Relaxed structures: P21/c MoO2(10-1) on Fm-3m NiSi2(111)

4 cells of MoO2(10-1) on 9 of NiSi2(111), with [121] along [10-1]; the film is strained by +2.4% and +1.5% in the plane and −2.5% along its normal. The learned potential PET-MAD placed the film on the substrate, for up to three pairs of terminations. DFT then relaxed up to 6 Å on each side of the interface, with the rest of the substrate held and the rest of the film rigid, and the same atoms of each slab alone.

The interface (40 Mo, 36 Ni, 80 O and 72 Si atoms), relaxed in r2SCAN+rVV10:
228
Lattice="11.4011 0 0 -5.7006 9.8737 0 0 0 38.4" pbc="T T F"
Si -0.003 2.198 7.274
Si 3.797 2.198 7.274
Si 7.598 2.198 7.274
Si -1.903 5.489 7.274
Si 1.897 5.489 7.274
Si 5.697 5.489 7.274
Si -3.804 8.78 7.274
Si -0.003 8.78 7.274
Si 3.797 8.78 7.274
Ni 3.797 0.004 8.034
Ni 7.597 0.004 8.034
Ni 11.397 0.004 8.034
Ni -1.904 3.296 8.034
Ni 1.897 3.296 8.034
Ni 5.697 3.296 8.034
Ni -3.804 6.587 8.034
Ni -0.004 6.587 8.034
Ni 3.797 6.587 8.034
Si 1.897 1.102 8.755
Si 5.697 1.102 8.755
Si 9.498 1.102 8.755
Si -0.003 4.393 8.755
Si 3.797 4.393 8.755
Si 7.597 4.393 8.755
Si -1.903 7.684 8.755
Si 1.897 7.684 8.755
Si 5.697 7.684 8.755
Si 3.798 0.001 10.322
Si 7.598 0.001 10.322
Si 11.399 0.001 10.322
Si 1.898 3.293 10.322
Si 5.698 3.293 10.322
Si 9.498 3.293 10.322
Si -0.003 6.584 10.322
Si 3.798 6.584 10.322
Si 7.598 6.584 10.322
Ni 1.898 1.099 11.119
Ni 5.698 1.099 11.119
Ni 9.498 1.099 11.119
Ni -0.003 4.39 11.119
Ni 3.798 4.39 11.119
Ni 7.598 4.39 11.119
Ni -1.903 7.681 11.119
Ni 1.898 7.681 11.119
Ni 5.698 7.681 11.119
Si -0.002 2.196 11.868
Si 3.798 2.196 11.868
Si 7.599 2.196 11.868
Si -1.902 5.487 11.868
Si 1.898 5.487 11.868
Si 5.699 5.487 11.868
Si -3.802 8.778 11.868
Si -0.002 8.778 11.868
Si 3.798 8.778 11.868
Si 1.883 1.103 13.448
Si 5.678 1.095 13.428
Si 9.508 1.095 13.436
Si -0.001 4.386 13.443
Si 3.769 4.392 13.438
Si 7.584 4.402 13.436
Si -1.927 7.705 13.428
Si 1.881 7.673 13.426
Si 5.676 7.696 13.431
Ni 0.011 2.183 14.243
Ni 3.78 2.194 14.2
Ni 7.589 2.175 14.168
Ni -1.901 5.519 14.177
Ni 1.882 5.48 14.212
Ni 5.652 5.509 14.191
Ni -3.842 8.8 14.216
Ni -0.012 8.773 14.167
Ni 3.779 8.778 14.17
Si 5.695 3.3 14.895
Si 9.491 3.301 14.866
Si 7.574 6.606 14.905
Si 0.005 6.606 15.033
Si 3.743 6.606 15.044
Si -1.906 9.856 14.968
Si 1.874 9.857 15.001
Si 1.893 3.293 15.08
Si 5.656 9.865 15.097
Si 3.851 2.195 16.531
Si 7.599 2.225 16.526
Si -1.935 5.527 16.535
Si 5.657 5.52 16.536
Si 0.006 8.757 16.546
Si 3.677 8.764 16.51
Si 1.847 5.485 16.599
Si -3.86 8.842 16.621
Si 0.043 2.134 16.69
Ni -1.892 3.337 17.048
Ni 5.716 3.323 17.12
Ni 7.568 6.612 17.116
Ni -1.87 9.835 17.204
Ni 7.574 0.06 17.254
Ni -0.051 6.556 17.305
Ni 1.939 3.275 17.395
Ni 3.63 6.639 17.377
Ni 5.491 9.793 17.385
Si 9.423 1.262 18.038
Si -0.044 4.335 17.959
Si 3.869 4.433 17.961
Si 7.641 4.421 18.012
Si 5.602 7.601 17.972
Si 5.676 1.183 18.061
Si -1.988 7.651 18.071
Si 2.401 1.214 18.311
Si 2.288 7.482 19.119
O 1.284 0.395 19.316
O 1.987 9.139 19.34
O 6.206 6.943 19.397
O 0.68 7.062 19.41
O 8.928 1.904 19.507
O -0.617 4.34 19.52
O 4.428 4.532 19.523
O 3.315 1.721 19.666
Mo -1.372 6.137 20.211
Mo 4.346 6.535 20.244
Mo 7.128 1.158 20.292
Mo 8.837 3.975 20.259
Mo 5.595 8.704 20.338
Mo 2.764 3.599 20.383
Mo 0.232 8.915 20.487
Mo 1.652 1.491 20.857
O 6.994 3.052 21.121
O 2.637 5.513 21.198
O -3.003 5.686 21.185
O -1.5 8.094 21.227
O -0.186 0.652 21.323
O 4.101 8.19 21.428
O 5.561 0.723 21.462
O 1.167 3.247 21.465
O -4.44 8.179 21.569
O 8.358 0.695 21.708
O 4.074 3.191 21.705
O -0.213 5.712 21.686
O -1.472 3.178 21.83
O 5.664 5.666 21.772
O 1.409 8.126 21.807
O 2.873 0.695 21.968
Mo 5.784 3.77 22.571
Mo 1.457 6.189 22.65
Mo 9.973 1.298 22.692
Mo 7.232 6.526 22.73
Mo -2.792 8.612 22.658
Mo 4.494 1.628 22.859
Mo 0.063 4.106 22.856
Mo 2.988 9.002 22.852
O 7.356 4.64 23.61
O 0.17 2.183 23.703
O 3.037 7.075 23.674
O -1.219 9.536 23.702
O 6.1 2.228 23.817
O 1.737 4.64 23.845
O -2.514 7.064 23.799
O 4.596 9.6 23.873
O 8.851 2.14 24.004
O 4.591 4.594 23.983
O 0.316 7.067 23.997
O -3.966 9.515 23.985
O 5.976 7.204 24.108
O 3.125 2.262 24.165
O -1.185 4.748 24.177
O 1.675 9.672 24.165
Mo 1.425 1.351 25.007
Mo 8.55 3.82 25.007
Mo 4.275 6.288 25.007
Mo -0.001 8.757 25.007
Mo 7.379 1.609 25.188
Mo 3.104 4.077 25.188
Mo -1.172 6.545 25.188
Mo 5.954 9.014 25.188
O 5.714 0.682 26.074
O 1.438 3.15 26.074
O -2.837 5.619 26.074
O 4.289 8.087 26.074
O -0.028 0.803 26.249
O 7.098 3.271 26.249
O 2.823 5.74 26.249
O -1.453 8.208 26.249
O 2.763 0.757 26.339
O -1.513 3.226 26.339
O 5.613 5.694 26.339
O 1.338 8.163 26.339
O 8.621 0.783 26.513
O 4.345 3.252 26.513
O 0.07 5.72 26.513
O -4.206 8.189 26.513
Mo 4.372 1.352 27.369
Mo 0.097 3.82 27.369
Mo 7.222 6.289 27.369
Mo 2.947 8.757 27.369
Mo 10.197 1.672 27.505
Mo 5.922 4.141 27.505
Mo 1.646 6.609 27.505
Mo -2.629 9.078 27.505
O 5.939 2.223 28.473
O 1.663 4.691 28.473
O -2.612 7.16 28.473
O 4.514 9.628 28.473
O 0.376 2.285 28.614
O 7.502 4.754 28.614
O 3.226 7.222 28.614
O -1.049 9.691 28.614
O 3.225 2.196 28.783
O -1.051 4.664 28.783
O 6.075 7.133 28.783
O 1.8 9.601 28.783
O 8.918 2.263 28.96
O 4.643 4.732 28.96
O 0.368 7.2 28.96
O -3.908 9.669 28.96
Mo 7.17 1.511 29.694
Mo 2.895 3.979 29.694
Mo -1.381 6.447 29.694
Mo 5.745 8.916 29.694
Mo 1.638 1.668 29.859
Mo 8.764 4.137 29.859
Mo 4.488 6.605 29.859
Mo 0.213 9.073 29.859
O 0.339 0.588 30.797
O 7.464 3.056 30.797
O 3.189 5.525 30.797
O -1.087 7.993 30.797
O 6.593 0.411 31.152
O 2.317 2.88 31.152
O -1.958 5.348 31.152
O 5.168 7.817 31.152

The strained slab of P21/c MoO2(10-1) alone (40 Mo and 80 O atoms), relaxed in r2SCAN+rVV10:
120
Lattice="11.4011 0 0 -5.7006 9.8737 0 0 0 25.6" pbc="T T F"
O 6.332 0.078 6.763
O 2.057 2.547 6.763
O -2.219 5.015 6.763
O 4.907 7.484 6.763
O 8.573 2.223 7.191
O 4.297 4.691 7.191
O 0.022 7.159 7.191
O -4.254 9.628 7.191
Mo 7.148 1.252 7.975
Mo 2.873 3.72 7.975
Mo -1.403 6.189 7.975
Mo 5.723 8.657 7.975
Mo 1.6 1.376 8.209
Mo 8.726 3.844 8.209
Mo 4.45 6.312 8.209
Mo 0.175 8.781 8.209
O -0.148 0.639 8.893
O 6.978 3.108 8.893
O 2.703 5.576 8.893
O -1.573 8.045 8.893
O 5.567 0.694 9.123
O 1.292 3.162 9.123
O -2.984 5.63 9.123
O 4.142 8.099 9.123
O 8.365 0.638 9.313
O 4.09 3.106 9.313
O -0.186 5.575 9.313
O -4.461 8.043 9.313
O 2.844 0.673 9.431
O -1.431 3.141 9.431
O 5.695 5.61 9.431
O 1.419 8.078 9.431
Mo 9.972 1.237 10.383
Mo 5.696 3.706 10.383
Mo 1.421 6.174 10.383
Mo -2.855 8.643 10.383
Mo 4.423 1.566 10.514
Mo 0.148 4.035 10.514
Mo 7.274 6.503 10.514
Mo 2.998 8.972 10.514
O 0.174 2.123 11.37
O 7.299 4.592 11.37
O 3.024 7.06 11.37
O -1.252 9.529 11.37
O 6.03 2.152 11.553
O 1.755 4.621 11.553
O -2.521 7.089 11.553
O 4.605 9.558 11.553
O 8.838 2.094 11.674
O 4.562 4.563 11.674
O 0.287 7.031 11.674
O -3.988 9.5 11.674
O 3.091 2.224 11.844
O -1.184 4.692 11.844
O 5.941 7.161 11.844
O 1.666 9.629 11.844
Mo 1.408 1.311 12.708
Mo 8.534 3.78 12.708
Mo 4.258 6.248 12.708
Mo -0.017 8.716 12.708
Mo 7.363 1.568 12.889
Mo 3.087 4.037 12.889
Mo -1.188 6.505 12.889
Mo 5.938 8.973 12.889
O 5.697 0.641 13.775
O 1.422 3.11 13.775
O -2.854 5.578 13.775
O 4.272 8.047 13.775
O -0.044 0.763 13.95
O 7.082 3.231 13.95
O 2.806 5.699 13.95
O -1.469 8.168 13.95
O 2.746 0.717 14.04
O -1.529 3.186 14.04
O 5.597 5.654 14.04
O 1.321 8.122 14.04
O 8.604 0.743 14.214
O 4.329 3.212 14.214
O 0.053 5.68 14.214
O -4.222 8.148 14.214
Mo 4.356 1.312 15.07
Mo 0.08 3.78 15.07
Mo 7.206 6.248 15.07
Mo 2.93 8.717 15.07
Mo 10.181 1.632 15.206
Mo 5.905 4.1 15.206
Mo 1.63 6.569 15.206
Mo -2.646 9.037 15.206
O 5.922 2.182 16.174
O 1.647 4.651 16.174
O -2.628 7.119 16.174
O 4.497 9.588 16.174
O 0.36 2.245 16.315
O 7.485 4.713 16.315
O 3.21 7.182 16.315
O -1.065 9.65 16.315
O 3.208 2.156 16.484
O -1.067 4.624 16.484
O 6.059 7.093 16.484
O 1.783 9.561 16.484
O 8.902 2.223 16.661
O 4.627 4.691 16.661
O 0.351 7.16 16.661
O -3.924 9.628 16.661
Mo 7.154 1.47 17.395
Mo 2.878 3.939 17.395
Mo -1.397 6.407 17.395
Mo 5.729 8.876 17.395
Mo 1.621 1.628 17.56
Mo 8.747 4.096 17.56
Mo 4.472 6.565 17.56
Mo 0.196 9.033 17.56
O 0.322 0.547 18.498
O 7.448 3.016 18.498
O 3.172 5.484 18.498
O -1.103 7.953 18.498
O 6.577 0.371 18.853
O 2.301 2.839 18.853
O -1.974 5.308 18.853
O 5.151 7.776 18.853
